Relaxed structures: I-42d CuAlS2(101) on R-3m BaTiF6(11-20)

2 cells of CuAlS2(101) on 2 of BaTiF6(11-20), with [11-1] along [1-102]; the film is strained by −0.4% and −1.1% in the plane and +0.8% along its normal. The learned potential PET-MAD placed the film on the substrate, for up to three pairs of terminations. DFT then relaxed up to 6 Å on each side of the interface, with the rest of the substrate held and the rest of the film rigid, and the same atoms of each slab alone.

The interface (16 Al, 10 Ba, 16 Cu, 60 F, 32 S and 10 Ti atoms), relaxed in r2SCAN+rVV10:
144
Lattice="-1.3435 6.2508 0 -9.7385 0 0 0 0 50.4" pbc="T T F"
F -9.13 2.34 6.527
F -4.261 2.34 6.527
F -6.825 3.907 6.519
F -1.955 3.907 6.519
F -7.11 1.442 7.726
F -2.24 1.442 7.726
Ti -7.973 3.125 7.714
Ti -3.104 3.125 7.714
F -8.839 4.808 7.732
F -3.97 4.808 7.732
Ba -9.737 0.001 7.93
Ba -4.867 0.001 7.93
F -9.122 2.492 9.095
F -4.253 2.492 9.095
F -6.819 3.761 9.088
F -1.95 3.761 9.088
F -6.109 0.617 10.232
F -1.24 0.617 10.232
F -9.845 5.633 10.235
F -4.976 5.633 10.235
Ti -7.304 0 11.523
Ti -2.435 0 11.523
F -8.049 1.719 11.523
F -3.18 1.719 11.523
Ba -5.541 3.125 11.523
Ba -0.672 3.125 11.523
F -7.902 4.532 11.523
F -3.033 4.532 11.523
F -6.098 0.618 12.816
F -1.228 0.618 12.816
F -9.854 5.633 12.816
F -4.984 5.633 12.816
F -9.182 2.507 13.902
F -4.313 2.507 13.902
F -6.769 3.744 13.902
F -1.9 3.744 13.902
Ba -4.869 0 15.195
Ba 0 0 15.195
F -7.23 1.406 15.195
F -2.361 1.406 15.195
Ti -7.976 3.125 15.195
Ti -3.106 3.125 15.195
F -8.721 4.844 15.195
F -3.852 4.844 15.195
F -9.182 2.507 16.489
F -4.313 2.507 16.489
F -6.769 3.744 16.489
F -1.9 3.744 16.489
F -6.098 0.618 17.575
F -1.228 0.618 17.575
F -9.854 5.633 17.575
F -4.984 5.633 17.575
F -3.18 1.744 18.816
Ti -7.307 0.02 18.86
Ti -2.454 0.027 18.856
F -8.081 1.717 18.856
Ba -5.526 3.142 18.885
Ba -0.683 3.148 18.895
F -3.041 4.572 18.891
F -7.856 4.571 18.956
F -5.042 5.677 20.122
F -6.153 0.7 20.18
F -1.26 0.678 20.165
F -9.833 5.634 20.185
F -4.271 2.546 21.179
F -1.924 3.718 21.228
F -8.949 2.738 21.281
F -6.619 3.801 22.065
F -3.96 4.919 22.449
Ba -1.399 6.214 22.445
Ba -4.884 0.155 22.537
Ti -3.169 3.206 22.586
F -7.306 1.348 22.749
F -2.382 1.494 22.679
Ti -8.116 3.047 22.891
F -8.771 4.772 23.065
F -9.523 2.219 23.688
F -4.443 2.576 23.726
F -2.02 4.059 23.73
F -7.338 3.129 24.759
S -6.842 5.939 25.711
S -1.516 2.603 26.021
Al -6.857 3.813 26.334
S -10.351 6.07 26.762
S -4.838 3.046 26.86
Al -1.137 0.872 27.213
Al -4.887 0.908 27.466
Al -10.429 3.961 27.522
S -8.298 3.349 28.038
S -2.898 0.081 28.26
Cu -8.399 1.109 28.583
Cu -4.18 4.097 28.754
S -6.243 0.532 29.276
S -2.008 3.661 29.359
Cu -2.036 1.425 29.877
Cu -7.616 4.565 29.864
S -9.661 0.792 30.523
S -5.534 3.898 30.575
Al -5.534 1.706 31.072
Al -1.315 4.861 31.113
S -3.443 1.083 31.697
S -8.985 4.208 31.697
Al -9.001 2.033 32.298
Al -4.804 5.159 32.298
S -6.907 1.42 32.852
S -2.71 4.546 32.852
Cu -2.744 2.345 33.476
Cu -8.285 5.471 33.476
S -0.626 1.727 34.074
S -6.167 4.853 34.074
Cu -6.193 2.64 34.656
Cu -1.996 5.765 34.656
S -4.094 2.002 35.296
S -9.635 5.127 35.296
Al -9.661 2.942 35.844
Al -5.463 6.068 35.844
S -7.585 2.302 36.443
S -3.387 5.428 36.443
Al -7.602 0.127 37.044
Al -3.404 3.252 37.044
S -1.31 2.639 37.598
S -6.851 5.765 37.598
Cu -1.344 0.439 38.222
Cu -6.885 3.564 38.222
S -4.767 2.946 38.819
S -10.308 6.072 38.819
Cu -4.799 0.735 39.406
Cu -10.34 3.861 39.406
S -2.69 0.107 40.034
S -8.231 3.232 40.034
Al -8.268 1.052 40.58
Al -4.07 4.177 40.58
S -6.208 0.341 41.165
S -2.01 3.466 41.165
Al -2.072 1.297 41.899
Al -7.613 4.422 41.899
S -9.669 0.571 42.297
S -5.472 3.696 42.297
Cu -4.941 1.467 42.609
Cu -10.482 4.593 42.609
Cu -9.143 2.404 43.247
Cu -4.946 5.529 43.247
S -3.124 1.247 43.856
S -8.665 4.372 43.856

The strained slab of I-42d CuAlS2(101) alone (16 Al, 16 Cu and 32 S atoms), relaxed in r2SCAN+rVV10:
64
Lattice="-1.3435 6.2508 0 -9.7385 0 0 0 0 32" pbc="T T F"
S -1.363 2.722 6.964
S -6.905 5.848 6.963
S -4.776 3.008 7.941
S -10.316 6.134 7.941
Al -1.152 0.917 8.114
Al -6.693 4.042 8.113
Al -4.903 0.886 8.622
Al -10.444 4.012 8.623
S -2.836 0.168 9.333
S -8.377 3.294 9.333
Cu -8.398 1.046 9.814
Cu -4.2 4.171 9.814
S -6.218 0.563 10.463
S -2.021 3.688 10.463
Cu -2.041 1.466 11.025
Cu -7.581 4.592 11.026
S -9.686 0.803 11.706
S -5.488 3.928 11.706
Al -5.51 1.74 12.248
Al -1.312 4.865 12.248
S -3.429 1.108 12.85
S -8.97 4.233 12.85
Al -8.987 2.058 13.451
Al -4.79 5.183 13.451
S -6.893 1.445 14.005
S -2.696 4.57 14.005
Cu -2.73 2.37 14.629
Cu -8.271 5.495 14.629
S -0.612 1.752 15.227
S -6.153 4.877 15.227
Cu -6.179 2.664 15.809
Cu -1.981 5.79 15.809
S -4.08 2.026 16.449
S -9.621 5.152 16.449
Al -9.646 2.967 16.997
Al -5.449 6.093 16.997
S -7.571 2.327 17.596
S -3.373 5.452 17.596
Al -7.588 0.152 18.197
Al -3.39 3.277 18.197
S -1.296 2.664 18.75
S -6.837 5.79 18.75
Cu -1.33 0.464 19.375
Cu -6.871 3.589 19.375
S -4.753 2.971 19.972
S -10.294 6.096 19.972
Cu -4.785 0.76 20.559
Cu -10.326 3.885 20.559
S -2.676 0.132 21.187
S -8.217 3.257 21.187
Al -8.254 1.076 21.733
Al -4.056 4.202 21.733
S -6.193 0.365 22.318
S -1.996 3.491 22.318
Al -2.058 1.321 23.052
Al -7.599 4.447 23.052
S -9.655 0.595 23.45
S -5.458 3.721 23.45
Cu -4.927 1.492 23.762
Cu -10.468 4.617 23.762
Cu -9.129 2.428 24.4
Cu -4.932 5.554 24.4
S -3.11 1.271 25.009
S -8.651 4.397 25.009

The interface (16 Al, 10 Ba, 16 Cu, 60 F, 32 S and 10 Ti atoms), relaxed in r2SCAN+rVV10:
144
Lattice="-1.3435 6.2508 0 -9.7385 0 0 0 0 50.4" pbc="T T F"
F -9.13 2.34 6.527
F -4.261 2.34 6.527
F -6.825 3.907 6.519
F -1.955 3.907 6.519
F -7.11 1.442 7.725
F -2.24 1.442 7.725
Ti -7.973 3.125 7.713
Ti -3.104 3.125 7.713
F -8.839 4.808 7.731
F -3.97 4.808 7.731
Ba -9.737 0.001 7.929
Ba -4.867 0.001 7.929
F -9.122 2.492 9.094
F -4.253 2.492 9.094
F -6.819 3.761 9.088
F -1.95 3.761 9.088
F -6.109 0.617 10.232
F -1.24 0.617 10.232
F -9.845 5.633 10.234
F -4.976 5.633 10.234
Ti -7.304 0 11.522
Ti -2.435 0 11.522
F -8.049 1.719 11.522
F -3.18 1.719 11.522
Ba -5.541 3.125 11.522
Ba -0.672 3.125 11.522
F -7.902 4.532 11.522
F -3.033 4.532 11.522
F -6.098 0.618 12.816
F -1.228 0.618 12.816
F -9.854 5.633 12.816
F -4.984 5.633 12.816
F -9.182 2.507 13.901
F -4.313 2.507 13.901
F -6.769 3.744 13.901
F -1.9 3.744 13.901
Ba -4.869 0 15.195
Ba 0 0 15.195
F -7.23 1.406 15.195
F -2.361 1.406 15.195
Ti -7.976 3.125 15.195
Ti -3.106 3.125 15.195
F -8.721 4.844 15.195
F -3.852 4.844 15.195
F -9.182 2.507 16.489
F -4.313 2.507 16.489
F -6.769 3.744 16.489
F -1.9 3.744 16.489
F -6.098 0.618 17.574
F -1.228 0.618 17.574
F -9.854 5.633 17.574
F -4.984 5.633 17.574
F -7.898 4.502 18.803
F -3.038 4.49 18.768
Ti -8.63 6.213 18.849
Ti -3.752 6.204 18.847
F -8.046 1.669 18.937
F -3.175 1.655 18.944
Ba -5.538 3.095 18.91
Ba -0.667 3.092 18.914
F -1.142 0.529 20.104
F -6.044 0.551 20.13
F -4.891 5.547 20.196
F -9.773 5.564 20.19
F -2.08 3.779 21.134
F -6.935 3.792 21.231
F -4.396 2.523 21.341
F -9.233 2.495 21.408
F -2.322 1.327 22.384
Ba -6.177 6.245 22.45
Ba -1.357 6.201 22.475
F -7.1 1.462 22.565
Ti -3.069 3.063 22.59
Ti -7.965 3.131 22.664
F -8.849 4.795 22.757
F -3.854 4.766 22.816
F -1.66 3.61 23.601
F -6.728 3.94 23.767
F -4.067 2.279 23.913
F -9 2.303 23.991
S -6.386 1.899 25.928
S -2.216 5.255 25.897
Cu -8.483 2.154 26.235
Cu -4.269 5.267 26.384
Cu -2.572 3.348 27.023
Cu -6.801 0.128 27.144
S -0.57 2.245 27.374
S -6.142 5.245 27.397
Al -6.093 2.987 27.824
Al -0.544 0.009 27.85
S -3.981 2.459 28.517
S -9.579 5.597 28.597
Al -3.958 0.268 29.104
Al -9.497 3.409 29.141
S -7.406 2.804 29.683
S -3.212 5.928 29.673
Cu -7.425 0.612 30.315
Cu -3.246 3.715 30.285
S -1.123 3.103 30.908
S -6.648 6.234 30.895
Cu -1.149 0.891 31.481
Cu -6.69 4.016 31.481
S -8.789 0.253 32.122
S -4.591 3.378 32.122
Al -4.617 1.194 32.67
Al -10.158 4.319 32.67
S -2.541 0.553 33.269
S -8.082 3.679 33.269
Al -8.099 1.504 33.87
Al -3.901 4.629 33.87
S -6.005 0.891 34.423
S -1.807 4.016 34.423
Cu -1.841 1.816 35.048
Cu -7.382 4.941 35.048
S -9.462 1.198 35.645
S -5.264 4.323 35.645
Cu -5.29 2.11 36.227
Cu -10.832 5.236 36.227
S -3.192 1.472 36.868
S -8.733 4.598 36.868
Al -8.758 2.413 37.415
Al -4.56 5.538 37.415
S -6.682 1.773 38.014
S -2.485 4.898 38.014
Al -2.502 2.723 38.615
Al -8.043 5.848 38.615
S -10.15 2.093 39.159
S -5.953 5.218 39.159
Cu -5.912 3.028 39.828
Cu -1.714 6.154 39.828
S -3.812 2.361 40.406
S -9.353 5.487 40.406
Cu -4.019 0.107 41.048
Cu -9.56 3.233 41.048
S -7.393 2.63 41.514
S -3.196 5.755 41.514
Al -7.319 0.441 42.227
Al -3.121 3.566 42.227
Al -0.657 0.914 42.724
Al -6.198 4.04 42.724
S -1.07 3.05 42.939
S -6.611 6.175 42.939
S -8.742 0.176 43.883
S -4.545 3.302 43.883

The strained slab of I-42d CuAlS2(101) alone (16 Al, 16 Cu and 32 S atoms), relaxed in r2SCAN+rVV10:
64
Lattice="-1.3435 6.2508 0 -9.7385 0 0 0 0 32" pbc="T T F"
S -6.417 2.021 6.994
S -2.22 5.146 6.994
Cu -8.45 2.143 7.547
Cu -4.253 5.269 7.547
Cu -6.783 0.201 8.218
Cu -2.586 3.326 8.218
S -0.602 2.17 8.537
S -6.143 5.296 8.538
Al -6.092 3.036 8.945
Al -1.895 6.161 8.945
S -4.01 2.45 9.673
S -9.551 5.575 9.673
Al -3.95 0.264 10.262
Al -9.491 3.389 10.262
S -7.399 2.789 10.804
S -3.201 5.914 10.804
Cu -7.433 0.585 11.418
Cu -3.235 3.71 11.418
S -1.113 3.091 12.031
S -6.654 6.217 12.031
Cu -1.139 0.874 12.607
Cu -6.68 4 12.607
S -8.778 0.236 13.248
S -4.581 3.362 13.248
Al -4.606 1.177 13.796
Al -10.147 4.302 13.796
S -2.531 0.537 14.395
S -8.072 3.662 14.395
Al -8.088 1.487 14.995
Al -3.891 4.612 14.995
S -5.994 0.874 15.549
S -1.797 3.999 15.549
Cu -1.831 1.799 16.173
Cu -7.372 4.924 16.173
S -9.451 1.181 16.771
S -5.254 4.306 16.771
Cu -5.28 2.093 17.353
Cu -10.821 5.219 17.353
S -3.181 1.455 17.994
S -8.722 4.581 17.994
Al -8.748 2.396 18.541
Al -4.55 5.521 18.541
S -6.672 1.756 19.14
S -2.474 4.881 19.14
Al -2.491 2.706 19.741
Al -8.032 5.832 19.741
S -10.14 2.076 20.285
S -5.943 5.201 20.285
Cu -5.901 3.012 20.954
Cu -1.704 6.137 20.954
S -3.801 2.345 21.532
S -9.342 5.47 21.532
Cu -4.009 0.09 22.174
Cu -9.55 3.216 22.174
S -7.383 2.613 22.64
S -3.185 5.739 22.64
Al -7.308 0.424 23.352
Al -3.111 3.549 23.352
Al -0.646 0.897 23.85
Al -6.187 4.023 23.85
S -1.06 3.033 24.064
S -6.601 6.158 24.064
S -8.732 0.159 25.009
S -4.534 3.285 25.009
